Relaxed crystal structures

EuFeO3 (Pnma), relaxed in r2SCAN+U:
{"group": "Pnma", "cell": {"a": 5.567, "b": 7.717, "c": 5.409}, "sites": [["Eu", "4c", 0.0507, 0.25, 0.4927], ["Fe", "4a", 0, 0, 0], ["O", "4c", 0.4717, 0.25, 0.5901], ["O", "8d", 0.1944, 0.5451, 0.6938]]}

SrCaFe2O5 (Cm), relaxed in r2SCAN+U:
{"group": "Im", "cell": {"a": 5.671, "b": 15.081, "c": 5.487, "beta": 90.18}, "sites": [["Sr", "4b", 0.019, 0.141, 0.502], ["Ca", "4b", 0.4746, 0.1432, -0.0063], ["Fe", "4b", -0.0007, 0.2506, 0.0073], ["Fe", "2a", 0.9292, 0, 0.966], ["Fe", "2a", 0.5647, 0, 0.464], ["O", "4b", 0.2499, 0.2605, 0.2581], ["O", "4b", 0.2414, 0.2635, 0.7524], ["O", "4b", 0.0713, 0.1092, 0.022], ["O", "4b", 0.4456, 0.1106, 0.5428], ["O", "2a", 0.8588, 0, 0.6283], ["O", "2a", 0.625, 0, 0.1192]]}

SrCaFe2O5 (Cc), relaxed in r2SCAN+U:
{"group": "Ia", "cell": {"a": 15.1, "b": 5.657, "c": 5.482, "beta": 89.33}, "sites": [["Sr", "4a", 0.111, 0.0171, 0.5], ["Ca", "4a", 0.3955, 0.0273, 0.4932], ["Fe", "4a", -0.0053, -0.0004, 0.0058], ["Fe", "4a", 0.2547, 0.9305, 0.9591], ["O", "4a", 0.9842, 0.2548, 0.2529], ["O", "4a", 0.5073, 0.2522, 0.256], ["O", "4a", 0.1405, 0.0456, 0.0144], ["O", "4a", 0.3594, 0.0757, 0.0434], ["O", "4a", 0.26, 0.8701, 0.6162]]}

SrCdFe2O5 (Cc), relaxed in r2SCAN+U:
{"group": "Ia", "cell": {"a": 14.892, "b": 5.638, "c": 5.519, "beta": 88.76}, "sites": [["Sr", "4a", 0.111, 0.0182, 0.5], ["Cd", "4a", 0.393, 0.0204, 0.4771], ["Fe", "4a", -0.0077, -0.0062, 0.0021], ["Fe", "4a", 0.2565, 0.9346, 0.9546], ["O", "4a", 0.9802, 0.2666, 0.239], ["O", "4a", 0.5112, 0.2407, 0.2642], ["O", "4a", 0.1405, 0.0472, 0.0066], ["O", "4a", 0.3581, 0.0922, 0.0529], ["O", "4a", 0.2625, 0.8662, 0.6146]]}

Sr2FeO2(BO3) (Ima2), relaxed in r2SCAN+U:
{"group": "Ima2", "cell": {"a": 13.742, "b": 5.636, "c": 5.6}, "sites": [["Sr", "8c", 0.126, 0.0091, 0], ["Fe", "4a", 0, 0, 0.4906], ["B", "4b", 0.25, 0.0161, 0.5303], ["O", "4b", 0.25, 0.1863, 0.7047], ["O", "8c", 0.0097, 0.2468, 0.7404], ["O", "8c", 0.1615, 0.5767, 0.9529]]}

Sr2FeAlO5 (Ima2), relaxed in r2SCAN+U:
{"group": "Ima2", "cell": {"a": 15.746, "b": 5.435, "c": 5.374}, "sites": [["Sr", "8c", 0.1076, 0.0088, 0.499], ["Al", "4a", 0, 0, 0.0017], ["Fe", "4b", 0.25, 0.9371, 0.9607], ["O", "8c", 0.9959, 0.2516, 0.2507], ["O", "8c", 0.1354, 0.029, 0.0095], ["O", "4b", 0.25, 0.8757, 0.615]]}

SrCaFe2O5 (C2), relaxed in r2SCAN+U:
{"group": "I2", "cell": {"a": 5.667, "b": 5.489, "c": 15.049, "beta": 90.69}, "sites": [["Sr", "4c", 0.021, 0.502, 0.1122], ["Ca", "4c", 0.0246, 0.495, 0.3966], ["Fe", "2a", 0, 0.0078, 0], ["Fe", "2b", 0, 0.0091, 0.5], ["Fe", "4c", 0.9306, 0.9643, 0.2499], ["O", "4c", 0.257, 0.2528, 0.9894], ["O", "4c", 0.2505, 0.2616, 0.512], ["O", "4c", 0.0748, 0.0174, 0.1414], ["O", "4c", 0.0483, 0.0488, 0.3608], ["O", "4c", 0.868, 0.6231, 0.2602]]}

Sr2FeAlO5 (P1), relaxed in r2SCAN+U:
{"group": "P1", "cell": {"a": 5.582, "b": 5.438, "c": 8.732, "alpha": 72.02, "beta": 70.86, "gamma": 90.15}, "sites": [["Sr", "1a", 0.903, 0.389, 0.22], ["Sr", "1a", 0.3708, 0.8821, 0.2213], ["Sr", "1a", 0.626, 0.1085, 0.7799], ["Sr", "1a", 0.0995, 0.6049, 0.7817], ["Fe", "1a", -0.002, 0.0011, -0.0009], ["Fe", "1a", 0.6788, 0.7147, 0.4989], ["Al", "1a", 0.5146, 0.5143, -0.0273], ["Al", "1a", 0.3118, 0.21, 0.511], ["O", "1a", 0.8964, 0.8747, 0.2729], ["O", "1a", 0.678, 0.6458, 0.7263], ["O", "1a", 0.2584, 0.3745, 0.3241], ["O", "1a", 0.0982, 0.1486, 0.723], ["O", "1a", 0.5939, 0.3751, 0.5041], ["O", "1a", 0.3882, 0.8939, 0.5021], ["O", "1a", 0.2676, 0.2651, 0.9868], ["O", "1a", 0.7299, 0.2525, 0.0113], ["O", "1a", 0.265, 0.7485, 0.9851], ["O", "1a", 0.7342, 0.7344, 0.0113]]}

SrCaFe2O5 (C2), relaxed in PBE+U:
{"group": "I2", "cell": {"a": 5.726, "b": 5.544, "c": 15.149, "beta": 90.7}, "sites": [["Sr", "4c", 0.0221, 0.502, 0.1125], ["Ca", "4c", 0.0257, 0.4933, 0.396], ["Fe", "2a", 0, 0.0082, 0], ["Fe", "2b", 0, 0.0088, 0.5], ["Fe", "4c", 0.93, 0.9649, 0.25], ["O", "4c", 0.2571, 0.2533, 0.989], ["O", "4c", 0.2508, 0.262, 0.5126], ["O", "4c", 0.0767, 0.0198, 0.1421], ["O", "4c", 0.0511, 0.0517, 0.36], ["O", "4c", 0.8683, 0.6237, 0.26]]}
